Relaxed structures from a DFT study of these cases:
- the reaction Zr(HCOO)2* + F* + HCOOH(g) → Zr(HCOO)3* + HF(g) at a top Zr atom (originally bonded to already come out onto the surface, 6.4 Å from its site, and has 6 F) on fluorinated monoclinic ZrO2(-111), with 18.0 F per nm²
- the reaction Zr(HCOO)3* + F* → Zr vacancy + ZrF(HCOO)3(g) at a top Zr atom (originally bonded to already come out onto the surface, 6.4 Å from its site, and has 6 F) on fluorinated monoclinic ZrO2(-111), with 18.0 F per nm²
- the reaction Zr* + 4 F* → Zr vacancy + ZrF4(g) at a top Zr atom (originally bonded to already come out onto the surface, 6.4 Å from its site, and has 6 F) on fluorinated monoclinic ZrO2(-111), with 18.0 F per nm²
- the reaction Zr* + 4 F* + 3 HCOOH(g) → Zr vacancy + ZrF(HCOO)3(g) + 3 HF(g) at a top Zr atom (originally bonded to already come out onto the surface, 6.4 Å from its site, and has 6 F) on fluorinated monoclinic ZrO2(-111), with 18.0 F per nm²
- a top Zr atom (originally bonded to already come out onto the surface, 6.4 Å from its site, and has 6 F) carrying 2 HCOO (the surface has 2 F fewer) on fluorinated monoclinic ZrO2(-111), with 18.0 F per nm²
- a top Zr atom (originally bonded to already come out onto the surface, 6.4 Å from its site, and has 6 F) carrying 3 HCOO (the surface has 3 F fewer) on fluorinated monoclinic ZrO2(-111), with 18.0 F per nm²

They can include metastable forms and reference structures, such as a clean host or a free molecule. Learned potentials proposed many of the starting structures, and made any amorphous part.

A slab (C3F45H3O54Zr36), relaxed in r2SCAN+rVV10 with the first 48 atoms held:
141
Lattice="11.9703 0 0 -4.9808 11.1149 0 0 0 30" pbc="T T F"
F 9.416 1.998 6.005
F 3.769 5.708 6.004
F -1.879 9.416 6
F 6.556 1.361 6.582
F 0.907 5.067 6.582
F 7.224 8.771 6.582
F 2.499 2.951 6.812
F 8.819 6.657 6.812
F 3.168 10.36 6.813
F -0.054 2.424 6.918
F 6.268 6.127 6.92
F 0.618 9.832 6.919
F 1.662 0.015 7.116
F 7.983 3.722 7.116
F 2.332 7.427 7.116
F 10.669 0.321 7.457
F 5.018 4.027 7.457
F -0.633 7.733 7.457
Zr 9.733 2.516 7.792
Zr 4.082 6.221 7.793
Zr -1.568 9.925 7.79
O 4.276 0.652 7.855
O -1.375 4.358 7.854
O 4.945 8.062 7.856
Zr 6.382 0.217 8.083
Zr 0.73 3.923 8.081
Zr 7.05 7.628 8.082
Zr 3.832 2.529 8.253
Zr -1.818 6.235 8.253
Zr 4.502 9.94 8.254
F 8.421 0.907 8.529
F 2.77 4.612 8.528
F -2.88 8.319 8.529
Zr 0.496 0.382 8.725
Zr 6.815 4.087 8.724
Zr 1.165 7.793 8.724
F 1.828 2.098 8.913
F 8.149 5.802 8.914
F 2.499 9.507 8.915
O 5.924 2.207 8.965
O 0.273 5.912 8.964
O 6.593 9.617 8.966
O -0.662 2.122 9.224
O 5.658 5.827 9.225
O 0.008 9.533 9.225
O 8.57 3.279 9.473
O 2.92 6.984 9.473
O -2.73 10.69 9.473
O 3.835 2.947 10.214
O -1.808 6.635 10.204
O 4.528 10.408 10.185
O 6.66 0.254 10.539
O 1.012 3.927 10.55
O 7.328 7.626 10.535
O 0.228 0.308 10.824
O 6.552 4.005 10.822
O 0.896 7.703 10.844
Zr 6.216 9.429 11.129
Zr 5.543 2.043 11.161
Zr -0.09 5.731 11.155
O 4.249 0.462 11.31
Zr -0.255 2.354 11.303
Zr 6.027 6.068 11.349
O 4.908 7.871 11.264
Zr 0.385 9.783 11.341
O -1.389 4.155 11.361
Zr 8.617 3.548 11.489
Zr 2.962 7.249 11.532
Zr -2.693 10.972 11.545
O 9.758 1.753 11.616
O 4.067 5.439 11.578
O -1.581 9.15 11.563
Zr 8.437 0.176 11.749
Zr 2.804 3.839 11.834
Zr -2.862 7.58 11.76
O 2.456 9.334 12.033
O 1.75 1.884 12.139
O 8.094 5.558 12.105
O -3.986 9.392 12.33
O 7.364 2.013 12.369
O 1.675 5.675 12.379
O 4.529 2.935 12.702
O -1.148 6.66 12.683
O 5.128 10.303 12.651
F -0.213 2.672 13.395
O 6.03 6.437 13.401
O 0.449 10.068 13.413
O 3.265 7.489 13.649
F 8.958 3.705 13.686
O -2.286 11.111 13.661
O 8.098 0.054 13.913
O -3.245 7.458 13.866
O 2.417 3.69 13.963
Zr 2.184 9.249 14.14
O 0.169 0.124 14.172
Zr 7.644 5.519 14.189
Zr 1.464 1.69 14.31
F 0.79 7.562 14.346
O 6.592 3.787 14.413
F 5.642 1.354 14.52
F -0.004 5.257 14.491
F 6.232 8.79 14.524
Zr -3.599 9.472 14.603
Zr 5.236 10.854 14.623
Zr 7.776 2.07 14.694
Zr 2.039 5.695 14.65
Zr -1.289 6.99 14.685
Zr 4.575 3.421 14.763
O 4.116 5.346 14.98
O -1.527 8.967 15.028
Zr -0.693 10.815 15.139
O 9.754 1.584 15.182
Zr 4.855 7.214 15.221
F 3.333 1.788 15.342
F 9.316 5.643 15.435
F 3.959 9.318 15.397
F 6.658 6.227 15.824
F 1.127 9.761 15.796
F 0.333 2.32 15.917
F -2.99 11.02 15.943
F 2.719 7.231 15.96
F 8.508 3.329 16.308
F 1.808 4.813 16.345
F 8.089 8.568 16.278
O 7.214 1.027 16.401
F 5.137 3.136 16.578
O 6.028 10.521 16.571
O -0.541 6.672 16.695
O -0.853 4.486 16.869
F 4.429 0.035 17.002
Zr 10.367 2.561 17.066
F 5.043 7.643 17.057
C -0.511 5.593 17.346
C 7.74 0.773 17.53
C 6.618 10.943 17.604
O 8.89 1.095 17.868
O -0.443 1.01 18.01
H 7.113 0.211 18.231
H 7.219 10.227 18.171
H -0.164 5.636 18.384
F 10.022 3.202 18.823

A slab (C3F45H3O54Zr36), relaxed in r2SCAN+rVV10 with the first 48 atoms held:
141
Lattice="11.9703 0 0 -4.9808 11.1149 0 0 0 30" pbc="T T F"
F 9.416 1.998 6.005
F 3.769 5.708 6.004
F -1.879 9.416 6
F 6.556 1.361 6.582
F 0.907 5.067 6.582
F 7.224 8.771 6.582
F 2.499 2.951 6.812
F 8.819 6.657 6.812
F 3.168 10.36 6.813
F -0.054 2.424 6.918
F 6.268 6.127 6.92
F 0.618 9.832 6.919
F 1.662 0.015 7.116
F 7.983 3.722 7.116
F 2.332 7.427 7.116
F 10.669 0.321 7.457
F 5.018 4.027 7.457
F -0.633 7.733 7.457
Zr 9.733 2.516 7.792
Zr 4.082 6.221 7.793
Zr -1.568 9.925 7.79
O 4.276 0.652 7.855
O -1.375 4.358 7.854
O 4.945 8.062 7.856
Zr 6.382 0.217 8.083
Zr 0.73 3.923 8.081
Zr 7.05 7.628 8.082
Zr 3.832 2.529 8.253
Zr -1.818 6.235 8.253
Zr 4.502 9.94 8.254
F 8.421 0.907 8.529
F 2.77 4.612 8.528
F -2.88 8.319 8.529
Zr 0.496 0.382 8.725
Zr 6.815 4.087 8.724
Zr 1.165 7.793 8.724
F 1.828 2.098 8.913
F 8.149 5.802 8.914
F 2.499 9.507 8.915
O 5.924 2.207 8.965
O 0.273 5.912 8.964
O 6.593 9.617 8.966
O -0.662 2.122 9.224
O 5.658 5.827 9.225
O 0.008 9.533 9.225
O 8.57 3.279 9.473
O 2.92 6.984 9.473
O -2.73 10.69 9.473
O 3.837 2.951 10.21
O -1.808 6.635 10.206
O 4.53 10.405 10.186
O 6.663 0.253 10.54
O 7.328 7.633 10.53
O 1.008 3.929 10.55
O 0.226 0.305 10.825
O 6.548 4.003 10.821
O 0.894 7.702 10.844
Zr 6.22 9.432 11.134
Zr 5.54 2.039 11.154
Zr -0.092 5.733 11.159
O 4.251 0.457 11.3
Zr -0.26 2.352 11.301
Zr 6.024 6.077 11.344
O 4.904 7.877 11.254
Zr 0.385 9.78 11.348
O -1.391 4.154 11.364
Zr 8.614 3.553 11.486
Zr 2.961 7.255 11.532
Zr -2.691 10.964 11.544
O 9.752 1.756 11.607
O 4.073 5.44 11.591
O -1.579 9.144 11.564
Zr 8.441 0.169 11.746
Zr 2.799 3.841 11.822
Zr -2.863 7.578 11.765
O 2.453 9.329 12.032
O 1.754 1.879 12.122
O 8.078 5.572 12.087
O -3.984 9.385 12.339
O 7.363 2.009 12.368
O 1.68 5.681 12.375
O 4.51 2.913 12.694
O -1.155 6.645 12.692
O 5.148 10.316 12.664
F -0.202 2.642 13.396
O 6.037 6.504 13.404
O 0.447 10.061 13.423
O 2.715 0 13.657
F 8.927 3.749 13.675
O 3.271 7.507 13.655
O 8.083 0.045 13.889
O 2.416 3.688 13.946
O -3.244 7.444 13.873
O 0.2 0.099 14.22
Zr 7.629 5.529 14.172
Zr 2.183 9.255 14.152
Zr 1.491 1.675 14.288
O 6.549 3.801 14.294
F 0.794 7.53 14.354
F 5.622 1.342 14.525
F 0.003 5.211 14.46
Zr 7.721 2.073 14.64
Zr 2.038 5.689 14.647
F 6.22 8.854 14.64
Zr -3.581 9.451 14.627
Zr 5.231 10.911 14.633
Zr 4.562 3.417 14.735
Zr -1.283 6.942 14.705
O 9.71 1.686 15.021
O 4.114 5.344 14.963
O -1.506 8.915 15.038
Zr 4.847 7.221 15.217
Zr -0.701 10.784 15.176
F 3.326 1.808 15.374
F 3.965 9.367 15.426
F 9.27 5.641 15.463
F 6.624 6.162 15.836
F 1.092 9.682 15.81
F 0.393 2.222 15.934
F 2.733 7.222 15.965
F -2.846 10.927 15.962
O 7.298 0.873 16.332
F 1.815 4.781 16.331
F 8.061 8.56 16.29
O 8.359 3.33 16.358
F 5.283 3.149 16.52
F 10.855 0.102 16.585
O -0.539 6.475 16.677
O -0.919 4.289 16.841
F 4.537 0.12 17.003
Zr 10.449 2.272 17.036
F 5.057 7.654 17.049
C -0.497 5.374 17.302
C 7.77 0.626 17.482
C 8.184 3.818 17.546
H 7.277 4.395 17.749
O 8.863 1.042 17.909
H 2.174 11.106 18.13
H -0.067 5.391 18.309
O 9.056 3.616 18.393
F -0.493 1.96 18.577
